Relaxed structures: Pm-3n V3Sn(100) on P21/m Zn3Mo2O9(10-2)

4 cells of V3Sn(100) on 1 of Zn3Mo2O9(10-2), with [011] along [010]; the film is strained by +1.8% and −1.1% in the plane and −0.1% along its normal. The learned potential PET-MAD placed the film on the substrate, for up to three pairs of terminations. DFT then relaxed up to 6 Å on each side of the interface, with the rest of the substrate held and the rest of the film rigid, and the same atoms of each slab alone.

The interface (20 Mo, 90 O, 20 Sn, 60 V and 30 Zn atoms), relaxed in r2SCAN+rVV10:
220
Lattice="7.0909 0 0 0 13.7823 0 0 0 46.08" pbc="T T F"
O 1.777 5.531 6.985
O 0.218 9.21 7.033
O 3.32 9.203 7.036
Zn 5.314 9.259 7.469
Mo 1.769 9.637 7.83
O 1.773 11.38 8.039
Mo 1.773 4.695 8.449
O 5.312 10.93 8.417
O 0.215 3.723 8.558
O 3.33 3.72 8.566
O 5.321 7.656 8.557
O 1.771 0.929 8.669
Zn 5.32 3.902 9.021
Zn 0.089 1.559 9.148
Zn 3.451 1.567 9.148
Zn 1.773 12.884 9.252
O 1.767 8.939 9.448
O 5.318 2.025 9.481
O 3.891 13.198 9.467
O 6.745 13.189 9.465
O 1.77 5.912 9.723
Mo 5.315 12.167 9.668
O 5.317 5.36 10.239
Mo 5.319 7.129 10.225
Zn 1.772 7.539 10.79
O 1.774 11.95 11.018
O 3.887 7.732 11.074
O 6.75 7.731 11.077
O 0.32 1.89 11.232
O 3.226 1.894 11.233
O 5.315 11.388 11.245
Zn 5.317 2.002 11.46
Mo 1.772 2.423 12.109
O 1.769 4.172 12.161
O 5.318 3.554 12.636
Mo 1.773 11.228 12.609
O 5.318 0.515 12.694
O 1.773 7.424 12.763
O 0.341 10.195 12.83
O 3.205 10.195 12.83
Zn 5.318 10.486 12.969
Zn 0 8.042 13.213
Zn 3.545 8.042 13.213
Zn 1.773 5.599 13.458
O 3.886 5.89 13.596
O 6.75 5.89 13.596
O 1.773 1.787 13.733
O 5.318 8.661 13.663
Mo 5.318 4.857 13.817
O 1.773 12.531 13.79
O 5.318 11.921 14.293
Mo 5.318 13.684 14.34
Zn 1.773 0.28 14.974
O 3.886 0.472 15.227
O 6.751 0.472 15.227
O 1.773 4.674 15.164
O 5.318 4.136 15.419
O 0.34 8.337 15.355
O 3.205 8.337 15.355
Zn 5.318 8.53 15.608
Mo 1.773 8.908 16.243
O 1.773 10.671 16.29
Mo 1.773 3.953 16.765
O 5.318 7.023 16.85
O 5.318 10.061 16.793
O 1.773 0.149 16.919
O 0.341 2.92 16.986
O 3.205 2.92 16.986
Zn 5.318 3.211 17.125
Zn 0 0.767 17.369
Zn 3.545 0.767 17.369
Zn 1.773 12.107 17.614
O 5.318 1.386 17.819
O 3.886 12.397 17.752
O 6.75 12.397 17.752
O 1.773 5.256 17.946
O 1.773 8.295 17.889
Mo 5.318 11.364 17.973
O 5.318 4.646 18.449
Mo 5.318 6.409 18.496
Zn 1.773 6.787 19.13
O 1.773 11.181 19.32
O 3.886 6.98 19.384
O 6.751 6.98 19.384
O 0.34 1.062 19.512
O 3.205 1.062 19.512
O 5.318 10.643 19.575
Zn 5.318 1.255 19.765
Mo 1.773 1.633 20.399
O 1.773 3.396 20.446
O 5.318 2.786 20.949
Mo 1.773 10.46 20.922
O 5.318 13.53 21.006
O 1.773 6.656 21.076
O 0.341 9.427 21.143
O 3.205 9.427 21.143
Zn 5.318 9.718 21.281
Zn 0 7.275 21.526
Zn 3.545 7.275 21.526
Zn 1.773 4.832 21.77
O 3.886 5.122 21.909
O 6.75 5.122 21.909
O 1.773 1.02 22.045
O 5.318 7.894 21.976
Mo 5.315 4.093 22.132
O 1.805 11.736 22.132
O 5.316 11.095 22.607
Mo 5.301 12.848 22.621
Zn 1.851 13.272 23.309
O 6.794 13.395 23.399
O 1.657 4.016 23.484
O 0.515 8.249 23.561
O 3.907 13.355 23.603
O 5.217 3.351 23.715
O 3.446 8.351 23.825
Zn 5.524 7.896 24.004
O 5.811 6.041 24.692
Mo 1.896 8.26 24.683
O 0.059 1.971 24.845
O 2.935 1.868 24.949
Mo 1.533 2.939 24.859
Zn 6.921 0.017 25.334
O 1.676 13.127 25.258
Zn 4.79 2.506 25.414
O 1.951 6.665 25.425
O 5.876 8.674 25.847
Zn 3.515 13.316 25.812
O 6.431 11.668 25.898
O 5.171 0.628 25.978
O 1.836 9.477 25.997
O 3.813 11.275 26.166
O 4.02 4.205 26.27
Mo 5.625 5.386 26.337
O 1.421 3.862 26.378
Mo 5.377 10.318 26.587
Zn 3.168 6.345 26.828
Zn 1.058 11.999 26.76
O 0.104 6.19 27.388
O 6.121 3.797 27.546
V 5.602 7.382 27.602
O 4.117 8.815 27.599
V 2.789 10.291 27.617
V 2.807 3.543 27.67
V 5.51 0.697 27.801
Sn 0.752 1.913 28.885
V 5.216 2.867 28.943
V 1.327 6.388 28.901
Sn 0.62 9.041 28.902
V 3.409 1.287 28.992
V 5.12 9.881 29.03
Sn 4.218 12.428 28.964
V 6.849 4.754 29.052
V 3.208 8.135 29.142
V 6.864 11.642 29.078
V 1.603 13.122 29.084
Sn 4.13 5.564 29.16
V 2.328 3.827 30.07
V 2.422 10.724 30.089
V 6.019 0.324 30.237
V 5.96 7.277 30.231
V 1.589 1.281 31.441
Sn 4.222 2.148 31.433
V 6.89 2.935 31.378
V 1.565 8.218 31.401
V 6.858 9.847 31.434
V 5.137 11.622 31.448
V 3.32 13.302 31.434
V 5.186 4.737 31.5
Sn 0.688 5.587 31.466
V 3.292 6.441 31.522
Sn 4.214 9.03 31.473
Sn 0.697 12.436 31.505
V 5.983 0.389 32.659
V 2.43 3.817 32.677
V 5.961 7.283 32.673
V 2.445 10.715 32.689
V 3.298 1.267 33.903
Sn 0.663 2.112 33.904
V 5.117 2.96 33.905
V 6.844 4.712 33.903
Sn 4.208 5.557 33.904
V 1.572 6.405 33.905
V 3.298 8.158 33.903
Sn 0.663 9.003 33.904
V 5.117 9.851 33.905
V 6.844 11.603 33.903
Sn 4.208 12.448 33.904
V 1.572 13.296 33.905
V 5.981 0.389 35.135
V 2.435 3.835 35.135
V 5.981 7.28 35.135
V 2.435 10.726 35.135
Sn 4.207 2.11 36.265
Sn 0.662 5.556 36.265
Sn 4.207 9.001 36.265
Sn 0.662 12.447 36.265
V 1.567 1.272 36.419
V 6.848 2.945 36.422
V 5.112 4.717 36.419
V 3.303 6.39 36.422
V 1.567 8.163 36.419
V 6.848 9.836 36.422
V 5.112 11.608 36.419
V 3.303 13.281 36.422
V 5.98 0.392 37.657
V 2.434 3.838 37.657
V 5.98 7.283 37.657
V 2.434 10.729 37.657
V 3.309 1.284 38.597
V 5.106 2.923 38.605
V 6.854 4.729 38.597
V 1.56 6.369 38.605
V 3.309 8.175 38.597
V 5.106 9.814 38.605
V 6.854 11.62 38.597
V 1.56 13.26 38.605
Sn 0.666 2.108 39.035
Sn 4.212 5.554 39.035
Sn 0.666 8.999 39.035
Sn 4.212 12.445 39.035

The strained slab of Pm-3n V3Sn(100) alone (20 Sn and 60 V atoms), relaxed in r2SCAN+rVV10:
80
Lattice="7.0909 0 0 0 13.7823 0 0 0 25.6" pbc="T T F"
V 1.771 4.583 7.205
V 6.89 6.454 7.205
V 1.771 11.475 7.205
V 6.89 13.345 7.205
Sn 0.785 2.073 7.98
Sn 4.331 5.519 7.988
Sn 0.784 8.965 7.979
Sn 4.33 12.41 7.988
V 3.621 1.397 8.339
V 5.039 2.75 8.339
V 3.621 8.288 8.339
V 5.039 9.641 8.339
V 6.897 4.576 8.534
V 1.764 6.462 8.533
V 6.897 11.467 8.534
V 1.763 13.353 8.533
V 6.122 0.341 9.417
V 2.539 3.805 9.417
V 6.123 7.232 9.417
V 2.538 10.697 9.417
V 1.657 1.259 10.701
V 7.005 2.889 10.701
V 5.214 4.719 10.698
V 3.447 6.32 10.698
V 1.657 8.15 10.701
V 7.005 9.78 10.701
V 5.214 11.61 10.698
V 3.447 13.211 10.698
Sn 4.331 2.073 10.84
Sn 0.785 5.519 10.827
Sn 4.331 8.965 10.84
Sn 0.785 12.41 10.827
V 6.118 0.335 11.983
V 2.54 3.807 11.983
V 6.118 7.226 11.983
V 2.54 10.699 11.983
V 3.419 1.227 13.212
Sn 0.783 2.072 13.213
V 5.238 2.92 13.214
V 6.964 4.673 13.212
Sn 4.329 5.518 13.213
V 1.692 6.366 13.214
V 3.419 8.118 13.212
Sn 0.783 8.963 13.213
V 5.238 9.811 13.214
V 6.964 11.564 13.212
Sn 4.329 12.409 13.213
V 1.692 13.257 13.214
V 6.101 0.35 14.444
V 2.556 3.795 14.444
V 6.101 7.241 14.444
V 2.556 10.687 14.444
Sn 4.328 2.071 15.574
Sn 0.782 5.516 15.574
Sn 4.328 8.962 15.574
Sn 0.782 12.407 15.574
V 1.687 1.232 15.728
V 6.969 2.905 15.731
V 5.233 4.678 15.728
V 3.424 6.351 15.731
V 1.687 8.123 15.728
V 6.969 9.796 15.731
V 5.233 11.569 15.728
V 3.424 13.242 15.731
V 6.101 0.352 16.966
V 2.555 3.798 16.966
V 6.101 7.244 16.966
V 2.555 10.689 16.966
V 3.43 1.244 17.906
V 5.226 2.883 17.914
V 6.975 4.689 17.906
V 1.681 6.329 17.914
V 3.43 8.135 17.906
V 5.226 9.774 17.914
V 6.975 11.581 17.906
V 1.681 13.22 17.914
Sn 0.787 2.069 18.344
Sn 4.333 5.514 18.344
Sn 0.787 8.96 18.344
Sn 4.333 12.405 18.344

The interface (20 Mo, 90 O, 20 Sn, 60 V and 30 Zn atoms), relaxed in r2SCAN+rVV10:
220
Lattice="7.0909 0 0 0 13.7823 0 0 0 46.08" pbc="T T F"
O 1.777 5.531 6.91
O 0.218 9.21 6.957
O 3.32 9.203 6.961
Zn 5.314 9.259 7.394
Mo 1.769 9.637 7.755
O 1.773 11.38 7.964
O 5.312 10.93 8.342
Mo 1.773 4.695 8.374
O 0.215 3.723 8.483
O 3.33 3.72 8.491
O 5.321 7.656 8.482
O 1.771 0.929 8.594
Zn 5.32 3.902 8.946
Zn 0.089 1.559 9.073
Zn 3.451 1.567 9.073
Zn 1.773 12.884 9.177
O 5.318 2.025 9.406
O 1.767 8.939 9.373
O 3.891 13.198 9.392
O 6.745 13.189 9.39
O 1.77 5.912 9.648
Mo 5.315 12.167 9.593
O 5.317 5.36 10.164
Mo 5.319 7.129 10.15
Zn 1.772 7.539 10.715
O 1.774 11.95 10.943
O 3.887 7.732 10.999
O 6.75 7.731 11.002
O 0.32 1.89 11.157
O 3.226 1.894 11.158
O 5.315 11.388 11.17
Zn 5.317 2.002 11.385
Mo 1.772 2.423 12.033
O 1.769 4.172 12.086
Mo 1.773 11.228 12.534
O 5.318 0.515 12.618
O 5.318 3.554 12.561
O 1.773 7.424 12.688
O 0.341 10.195 12.755
O 3.205 10.195 12.755
Zn 5.318 10.486 12.894
Zn 0 8.042 13.138
Zn 3.545 8.042 13.138
Zn 1.773 5.599 13.383
O 3.886 5.89 13.521
O 6.75 5.89 13.521
O 5.318 8.661 13.588
O 1.773 1.787 13.658
Mo 5.318 4.857 13.742
O 1.773 12.531 13.715
O 5.318 11.921 14.218
Mo 5.318 13.684 14.265
Zn 1.773 0.28 14.899
O 1.773 4.674 15.089
O 3.886 0.472 15.152
O 6.751 0.472 15.152
O 5.318 4.136 15.344
O 0.34 8.337 15.28
O 3.205 8.337 15.28
Zn 5.318 8.53 15.533
Mo 1.773 8.908 16.168
O 1.773 10.671 16.215
Mo 1.773 3.953 16.69
O 5.318 10.061 16.718
O 1.773 0.149 16.844
O 5.318 7.023 16.775
O 0.341 2.92 16.911
O 3.205 2.92 16.911
Zn 5.318 3.211 17.05
Zn 0 0.767 17.294
Zn 3.545 0.767 17.294
Zn 1.773 12.107 17.539
O 5.318 1.386 17.744
O 3.886 12.397 17.677
O 6.75 12.397 17.677
O 1.773 8.295 17.814
O 1.773 5.256 17.871
Mo 5.318 11.364 17.898
O 5.318 4.646 18.374
Mo 5.318 6.409 18.421
Zn 1.773 6.787 19.055
O 1.773 11.181 19.245
O 3.886 6.98 19.308
O 6.751 6.98 19.308
O 0.34 1.062 19.436
O 3.205 1.062 19.436
O 5.318 10.643 19.5
Zn 5.318 1.255 19.689
Mo 1.773 1.633 20.324
O 1.773 3.396 20.371
Mo 1.773 10.46 20.846
O 5.318 2.786 20.874
O 5.318 13.53 20.931
O 1.773 6.656 21
O 0.341 9.427 21.067
O 3.205 9.427 21.067
Zn 5.318 9.718 21.206
Zn 0 7.275 21.451
Zn 3.545 7.275 21.451
Zn 1.773 4.832 21.695
O 3.886 5.122 21.833
O 6.75 5.122 21.833
O 5.318 7.894 21.901
O 1.773 1.02 21.97
Mo 5.326 4.091 22.038
O 1.731 11.82 21.957
O 5.322 11.134 22.529
Mo 5.302 12.886 22.573
Zn 1.702 13.25 23.243
O 0.505 7.998 23.27
O 3.844 13.416 23.425
O 5.365 3.263 23.573
O 6.663 13.455 23.588
O 1.647 4.116 23.683
O 3.372 7.977 23.735
Zn 5.443 8.136 23.868
Mo 1.796 8.578 24.31
O 1.776 10.336 24.366
O 5.832 6.359 24.598
O 3.13 1.906 24.765
Mo 1.749 2.95 24.994
O 0.255 1.925 25.144
Zn 5.288 2.278 25.239
O 1.753 13.088 25.178
O 5.875 9.472 25.297
Zn 3.588 13.579 25.495
Zn 0.006 13.715 25.676
O 1.246 8.027 25.88
O 4.052 11.659 25.901
Mo 5.106 5.653 26.04
O 3.394 6.146 25.959
Zn 2.017 11.269 26.073
O 4.956 3.89 26.162
O 4.967 0.754 26.474
O 1.907 3.587 26.699
Mo 5.276 10.436 26.653
O 6.55 12.151 26.826
O 3.657 9.228 26.941
O 6.955 5.487 26.992
Zn 1.77 6.707 27.083
V 4.344 1.145 28.319
Sn 7.041 8.836 28.325
Sn 6.977 1.991 28.376
V 2.538 2.852 28.431
V 0.823 4.599 28.414
V 4.416 8.195 28.39
V 2.547 9.758 28.413
V 0.576 11.412 28.357
Sn 3.278 12.37 28.427
V 5.969 13.167 28.38
V 6.117 6.294 28.519
Sn 3.536 5.44 28.617
V 1.655 0.367 29.539
V 5.275 3.678 29.617
V 1.705 7.186 29.645
V 5.197 10.648 29.561
Sn 3.464 1.991 30.837
V 0.836 2.816 30.826
V 6.102 8.078 30.83
Sn 3.456 8.916 30.849
V 0.8 9.751 30.792
Sn 6.997 12.371 30.82
V 4.343 13.172 30.828
V 6.077 1.195 30.856
V 2.535 4.57 30.92
Sn 7.018 5.444 30.874
V 4.405 6.341 30.93
V 2.53 11.508 30.867
V 1.68 0.298 32.052
V 5.226 3.725 32.062
V 1.688 7.191 32.077
V 5.227 10.64 32.055
V 4.37 1.175 33.302
Sn 7.006 2.019 33.303
V 2.551 2.866 33.304
V 0.824 4.62 33.302
Sn 3.46 5.465 33.303
V 6.096 6.311 33.304
V 4.37 8.066 33.302
Sn 7.006 8.91 33.303
V 2.551 9.757 33.304
V 0.824 11.511 33.302
Sn 3.46 12.356 33.303
V 6.096 13.203 33.304
V 1.687 0.297 34.511
V 5.233 3.742 34.511
V 1.687 7.188 34.511
V 5.233 10.634 34.511
Sn 3.458 2.022 35.703
Sn 7.004 5.468 35.703
Sn 3.458 8.913 35.703
Sn 7.004 12.359 35.703
V 6.099 1.182 35.755
V 0.817 2.865 35.758
V 2.553 4.628 35.755
V 4.363 6.31 35.758
V 6.099 8.074 35.755
V 0.817 9.756 35.758
V 2.553 11.519 35.755
V 4.363 13.202 35.758
V 1.687 0.303 37.068
V 5.232 3.748 37.068
V 1.687 7.194 37.068
V 5.232 10.639 37.068
V 4.235 1.286 38.174
V 2.684 2.753 38.182
V 0.689 4.732 38.174
V 6.229 6.198 38.182
V 4.235 8.178 38.174
V 2.684 9.644 38.182
V 0.689 11.623 38.174
V 6.229 13.09 38.182
Sn 7.002 2.022 38.332
Sn 3.456 5.467 38.332
Sn 7.002 8.913 38.332
Sn 3.456 12.358 38.332
V 1.694 0.312 39.244
V 5.24 3.757 39.244
V 1.694 7.203 39.244
V 5.24 10.648 39.244

The strained slab of Pm-3n V3Sn(100) alone (20 Sn and 60 V atoms), relaxed in r2SCAN+rVV10:
80
Lattice="7.0909 0 0 0 13.7823 0 0 0 25.6" pbc="T T F"
Sn 6.959 2.023 7.198
Sn 3.408 5.464 7.197
Sn 6.956 8.911 7.199
Sn 3.421 12.362 7.2
V 4.462 1.047 7.766
V 2.361 3.001 7.767
V 0.914 4.486 7.766
V 5.902 6.45 7.765
V 4.461 7.923 7.769
V 2.355 9.905 7.766
V 0.924 11.374 7.766
V 5.91 13.345 7.765
V 1.654 0.308 8.671
V 5.196 3.755 8.672
V 1.651 7.201 8.669
V 5.197 10.642 8.672
V 6.071 1.221 9.881
V 0.765 2.847 9.874
V 2.526 4.666 9.88
V 4.307 6.292 9.871
V 6.067 8.116 9.882
V 0.76 9.733 9.874
V 2.528 11.563 9.881
V 4.309 13.187 9.876
Sn 3.42 2.037 10.03
Sn 6.965 5.483 10.027
Sn 3.417 8.929 10.026
Sn 6.964 12.37 10.026
V 1.647 0.31 11.163
V 5.194 3.757 11.166
V 1.649 7.203 11.164
V 5.192 10.647 11.164
V 4.332 1.19 12.416
Sn 6.968 2.035 12.416
V 2.512 2.882 12.417
V 0.786 4.636 12.416
Sn 3.422 5.481 12.416
V 6.058 6.327 12.417
V 4.332 8.082 12.416
Sn 6.968 8.926 12.416
V 2.512 9.773 12.417
V 0.786 11.527 12.416
Sn 3.422 12.372 12.416
V 6.058 13.219 12.417
V 1.649 0.313 13.625
V 5.194 3.758 13.625
V 1.649 7.204 13.625
V 5.194 10.65 13.625
Sn 3.42 2.038 14.817
Sn 6.966 5.484 14.817
Sn 3.42 8.929 14.817
Sn 6.966 12.375 14.817
V 6.06 1.198 14.869
V 0.779 2.881 14.872
V 2.515 4.644 14.869
V 4.324 6.326 14.872
V 6.06 8.09 14.869
V 0.779 9.772 14.872
V 2.515 11.535 14.869
V 4.324 13.218 14.872
V 1.648 0.319 16.182
V 5.194 3.764 16.182
V 1.648 7.21 16.182
V 5.194 10.655 16.182
V 4.197 1.302 17.287
V 2.645 2.769 17.296
V 0.651 4.748 17.287
V 6.191 6.214 17.296
V 4.197 8.194 17.287
V 2.645 9.66 17.296
V 0.651 11.639 17.287
V 6.191 13.106 17.296
Sn 6.963 2.038 17.446
Sn 3.418 5.483 17.446
Sn 6.963 8.929 17.446
Sn 3.418 12.374 17.446
V 1.656 0.328 18.357
V 5.201 3.773 18.357
V 1.656 7.219 18.357
V 5.201 10.664 18.357
